Relaxed structures: C2/m Ni3Sn4(001) on Fm-3m GeTe(100)

3 cells of Ni3Sn4(001) on 4 of GeTe(100), with [130] along [011]; the film is strained by −1.9% and −2.0% in the plane and +2.0% along its normal. The learned potential PET-MAD placed the film on the substrate, for up to three pairs of terminations. DFT then relaxed up to 6 Å on each side of the interface, with the rest of the substrate held and the rest of the film rigid, and the same atoms of each slab alone.

The interface (32 Ge, 27 Ni, 36 Sn and 32 Te atoms), relaxed in r2SCAN+rVV10:
127
Lattice="8.4071 0 0 0 8.4071 0 0 0 50.4" pbc="T T F"
Te 0.001 4.084 6.794
Te 4.204 4.084 6.794
Te 0.001 8.287 6.794
Te 4.204 8.287 6.794
Ge 2.103 2.269 6.966
Ge 6.306 2.269 6.966
Ge 2.103 6.472 6.966
Ge 6.306 6.472 6.966
Ge 4.2 0.091 9.628
Ge 8.403 0.091 9.628
Ge 4.2 4.295 9.628
Ge 8.403 4.295 9.628
Te 2.103 2.001 9.748
Te 6.306 2.001 9.748
Te 2.103 6.205 9.748
Te 6.306 6.205 9.748
Te 0 0 12.77
Te 4.204 0 12.77
Ge 2.102 2.102 12.77
Ge 6.305 2.102 12.77
Te 0 4.204 12.77
Te 4.204 4.204 12.77
Ge 2.102 6.305 12.77
Ge 6.305 6.305 12.77
Ge 0 0 15.743
Ge 4.204 0 15.743
Te 2.102 2.102 15.743
Te 6.305 2.102 15.743
Ge 0 4.204 15.743
Ge 4.204 4.204 15.743
Te 2.102 6.305 15.743
Te 6.305 6.305 15.743
Te 0 0 18.715
Te 4.204 0 18.715
Ge 2.102 2.102 18.715
Ge 6.305 2.102 18.715
Te 0 4.204 18.715
Te 4.204 4.204 18.715
Ge 2.102 6.305 18.715
Ge 6.305 6.305 18.715
Ge 0 0 21.688
Ge 4.204 0 21.688
Te 2.102 2.102 21.688
Te 6.305 2.102 21.688
Ge 0 4.204 21.688
Ge 4.204 4.204 21.688
Te 2.102 6.305 21.688
Te 6.305 6.305 21.688
Ge 6.254 6.093 24.547
Ge 2.017 1.899 24.59
Ge 6.34 1.909 24.633
Te 4.21 4.193 24.637
Te 8.395 4.177 24.617
Ge 2.114 6.11 24.563
Te 0.004 8.385 24.575
Te 4.192 8.382 24.699
Te 6.272 2.038 27.436
Ge 4.14 8.237 27.547
Ge 8.233 3.92 27.64
Te 2.121 6.241 27.586
Te 6.245 6.353 27.662
Te 1.962 2.068 27.751
Ge 8.118 8.343 27.993
Ge 3.961 4.132 28.16
Ni 7.144 6.977 30.059
Ni 1.599 1.313 30.201
Sn 7.043 4.27 30.239
Sn 4.243 1.422 30.254
Sn 1.349 7.104 30.278
Ni 4.443 3.993 30.409
Sn 7.49 1.03 30.817
Sn 1.947 3.788 30.894
Sn 4.692 6.508 30.858
Ni 0.29 5.407 31.82
Ni 3.072 8.167 31.819
Ni 5.899 2.59 31.909
Sn 7.035 7.053 32.73
Sn 1.44 1.428 32.783
Sn 4.261 4.217 32.914
Sn 4.764 0.884 33.416
Sn 7.592 3.721 33.418
Sn 1.973 6.497 33.433
Ni 7.371 1.102 33.563
Ni 1.756 3.905 33.607
Ni 4.572 6.722 33.585
Ni 0.625 2.243 35.234
Ni 3.428 5.045 35.234
Ni 6.23 7.848 35.234
Sn 3.231 2.444 35.351
Sn 6.033 5.246 35.351
Sn 0.428 8.048 35.351
Sn 6.558 1.923 35.995
Sn 0.953 4.725 35.995
Sn 3.755 7.527 35.995
Ni 2.136 0.75 36.954
Ni 4.938 3.553 36.954
Ni 7.74 6.355 36.954
Sn 0.518 2.384 37.913
Sn 3.32 5.186 37.913
Sn 6.123 7.989 37.913
Sn 3.847 1.86 38.553
Sn 6.649 4.662 38.553
Sn 1.045 7.465 38.553
Ni 6.451 2.061 38.675
Ni 0.846 4.864 38.675
Ni 3.649 7.666 38.675
Ni 5.308 0.4 40.337
Ni 8.11 3.203 40.337
Ni 2.506 6.005 40.337
Sn 7.894 0.616 40.493
Sn 2.289 3.418 40.493
Sn 5.091 6.22 40.493
Sn 2.824 0.083 41.043
Sn 5.626 2.885 41.043
Sn 0.021 5.687 41.043
Ni 1.175 1.728 42.054
Ni 3.978 4.53 42.054
Ni 6.78 7.332 42.054
Sn 5.186 0.52 43.145
Sn 7.988 3.322 43.145
Sn 2.383 6.125 43.145
Ni 2.667 0.234 43.514
Ni 5.469 3.036 43.514
Ni 8.272 5.838 43.514
Sn 2.926 2.78 43.642
Sn 5.729 5.582 43.642
Sn 0.124 8.385 43.642

The strained slab of C2/m Ni3Sn4(001) alone (27 Ni and 36 Sn atoms), relaxed in r2SCAN+rVV10:
63
Lattice="8.4071 0 0 0 8.4071 0 0 0 26.88" pbc="T T F"
Sn 4.152 1.485 6.77
Sn 6.955 4.287 6.771
Sn 1.35 7.09 6.771
Ni 1.613 1.221 6.891
Ni 4.416 4.023 6.891
Ni 7.218 6.825 6.891
Sn 7.511 0.928 7.291
Sn 1.907 3.73 7.291
Sn 4.709 6.533 7.29
Ni 5.9 2.54 8.348
Ni 0.295 5.342 8.348
Ni 3.098 8.145 8.348
Sn 1.448 1.386 9.356
Sn 4.251 4.189 9.356
Sn 7.053 6.991 9.356
Sn 4.773 0.864 9.901
Sn 7.575 3.667 9.901
Sn 1.971 6.469 9.901
Ni 7.358 1.081 10.055
Ni 1.753 3.883 10.055
Ni 4.556 6.686 10.055
Ni 0.62 2.21 11.722
Ni 3.422 5.013 11.722
Ni 6.224 7.815 11.722
Sn 3.225 2.411 11.84
Sn 6.027 5.213 11.84
Sn 0.423 8.015 11.84
Sn 6.552 1.89 12.483
Sn 0.947 4.692 12.483
Sn 3.75 7.495 12.483
Ni 2.13 0.718 13.442
Ni 4.932 3.52 13.442
Ni 7.735 6.322 13.442
Sn 0.512 2.351 14.402
Sn 3.314 5.153 14.402
Sn 6.117 7.956 14.402
Sn 3.841 1.827 15.041
Sn 6.644 4.629 15.041
Sn 1.039 7.432 15.041
Ni 6.445 2.028 15.164
Ni 0.841 4.831 15.164
Ni 3.643 7.633 15.164
Ni 5.302 0.367 16.825
Ni 8.105 3.17 16.825
Ni 2.5 5.972 16.825
Sn 7.888 0.583 16.981
Sn 2.283 3.385 16.981
Sn 5.085 6.188 16.981
Sn 2.818 0.05 17.531
Sn 5.62 2.852 17.531
Sn 0.015 5.654 17.531
Ni 1.17 1.695 18.542
Ni 3.972 4.497 18.542
Ni 6.774 7.3 18.542
Sn 5.18 0.487 19.634
Sn 7.982 3.289 19.634
Sn 2.377 6.092 19.634
Ni 2.661 0.201 20.002
Ni 5.463 3.003 20.002
Ni 8.266 5.806 20.002
Sn 2.92 2.747 20.13
Sn 5.723 5.55 20.13
Sn 0.118 8.352 20.13
